Relaxed structures: P63mc AlN(11-20) on P63mc ZnO(11-20)

1 cell of AlN(11-20) on 1 of ZnO(11-20), with [0001] along [0001]; the film is strained by +4.6% and +4.2% in the plane and −1.8% along its normal. The learned potential PET-MAD placed the film on the substrate, for up to three pairs of terminations. DFT then relaxed up to 6 Å on each side of the interface, with the rest of the substrate held and the rest of the film rigid, and the same atoms of each slab alone.

The interface (24 Al, 24 N, 28 O and 28 Zn atoms), relaxed in r2SCAN+rVV10:
104
Lattice="5.2019 0 0 0 5.5981 0 0 0 53.76" pbc="T T F"
O 3.242 0.98 7.3
O 0.642 4.628 7.303
Zn 5.065 0.711 7.546
Zn 2.465 4.895 7.548
O 0.631 1.843 8.922
Zn 2.601 1.911 8.871
Zn 0 3.692 8.869
O 3.232 3.761 8.921
O 3.218 0.95 10.518
O 0.618 4.651 10.519
Zn 5.193 0.916 10.552
Zn 2.592 4.683 10.553
O 0.627 1.866 12.141
Zn 2.603 1.866 12.141
Zn 0.002 3.732 12.141
O 3.228 3.732 12.141
Zn 0.002 0.933 13.757
O 3.228 0.933 13.757
O 0.627 4.665 13.757
Zn 2.603 4.665 13.757
O 0.627 1.866 15.373
Zn 2.603 1.866 15.373
Zn 0.002 3.732 15.373
O 3.228 3.732 15.373
Zn 0.002 0.933 16.989
O 3.228 0.933 16.989
O 0.627 4.665 16.989
Zn 2.603 4.665 16.989
O 0.627 1.866 18.605
Zn 2.603 1.866 18.605
Zn 0.002 3.732 18.605
O 3.228 3.732 18.605
Zn 0.002 0.933 20.221
O 3.228 0.933 20.221
O 0.627 4.665 20.221
Zn 2.603 4.665 20.221
O 0.627 1.866 21.837
Zn 2.603 1.866 21.837
Zn 0.002 3.732 21.837
O 3.228 3.732 21.837
Zn 0 0.927 23.448
O 3.229 0.933 23.443
O 0.628 4.663 23.444
Zn 2.6 4.669 23.449
O 0.624 1.855 25.064
Zn 2.597 1.877 25.051
O 3.225 3.74 25.064
Zn 5.198 3.717 25.05
O 3.23 0.955 26.65
Zn 0.006 0.909 26.671
O 0.629 4.638 26.65
Zn 2.607 4.684 26.672
O 0.629 1.801 28.332
Zn 2.686 1.833 28.336
Zn 0.085 3.758 28.336
O 3.23 3.79 28.331
Al 0.106 0.902 29.842
Al 2.707 4.688 29.841
N 3.411 0.846 29.871
N 0.81 4.744 29.871
N 0.789 1.902 31.315
Al 2.745 1.861 31.33
Al 0.144 3.729 31.33
N 3.389 3.688 31.315
Al 0.146 0.924 32.848
Al 2.747 4.665 32.849
N 3.388 0.901 32.856
N 0.786 4.689 32.857
N 0.786 1.888 34.368
Al 2.746 1.869 34.373
Al 0.145 3.721 34.373
N 3.388 3.701 34.368
Al 0.147 0.92 35.892
N 3.387 0.906 35.892
N 0.787 4.683 35.892
Al 2.748 4.67 35.892
N 0.787 1.884 37.415
Al 2.748 1.87 37.414
Al 0.147 3.719 37.415
N 3.387 3.705 37.415
Al 0.147 0.92 38.937
N 3.387 0.906 38.937
N 0.787 4.683 38.937
Al 2.748 4.67 38.937
N 0.787 1.884 40.46
Al 2.748 1.87 40.459
Al 0.147 3.719 40.46
N 3.387 3.705 40.46
Al 0.148 0.92 41.981
N 3.392 0.903 41.982
N 0.79 4.686 41.981
Al 2.748 4.67 41.98
N 0.788 1.877 43.5
Al 2.752 1.873 43.481
Al 0.151 3.718 43.481
N 3.388 3.714 43.499
Al 0.166 0.908 45.082
N 3.407 0.899 45.052
N 0.806 4.69 45.052
Al 2.766 4.681 45.081
Al 2.649 2.065 46.314
Al 0.047 3.525 46.313
N 0.871 1.931 46.466
N 3.47 3.66 46.467

The strained slab of P63mc AlN(11-20) alone (24 Al and 24 N atoms), relaxed in r2SCAN+rVV10:
48
Lattice="5.2019 0 0 0 5.5981 0 0 0 30.24" pbc="T T F"
N 3.463 0.86 6.82
N 0.862 4.729 6.819
Al 0.043 0.73 6.974
Al 2.644 4.86 6.974
N 0.801 1.891 8.243
Al 2.762 1.881 8.21
Al 0.161 3.709 8.21
N 3.401 3.699 8.243
Al 0.146 0.919 9.808
N 3.383 0.912 9.795
N 0.783 4.678 9.795
Al 2.747 4.671 9.808
N 0.787 1.889 11.314
Al 2.746 1.87 11.309
Al 0.145 3.721 11.309
N 3.388 3.702 11.314
Al 0.143 0.921 12.836
N 3.384 0.907 12.835
N 0.784 4.684 12.836
Al 2.745 4.67 12.835
N 0.784 1.885 14.358
Al 2.745 1.871 14.357
Al 0.143 3.72 14.358
N 3.384 3.706 14.358
Al 0.143 0.921 15.881
N 3.384 0.907 15.88
N 0.784 4.684 15.881
Al 2.745 4.67 15.88
N 0.784 1.885 17.403
Al 2.745 1.871 17.402
Al 0.143 3.72 17.403
N 3.384 3.706 17.403
Al 0.144 0.921 18.924
N 3.388 0.904 18.925
N 0.787 4.687 18.925
Al 2.744 4.671 18.923
N 0.784 1.877 20.443
Al 2.748 1.873 20.424
Al 0.147 3.718 20.424
N 3.385 3.714 20.442
Al 0.162 0.908 22.025
N 3.403 0.9 21.995
N 0.802 4.691 21.995
Al 2.763 4.682 22.024
Al 2.645 2.066 23.257
Al 0.043 3.526 23.256
N 0.867 1.931 23.409
N 3.467 3.661 23.411
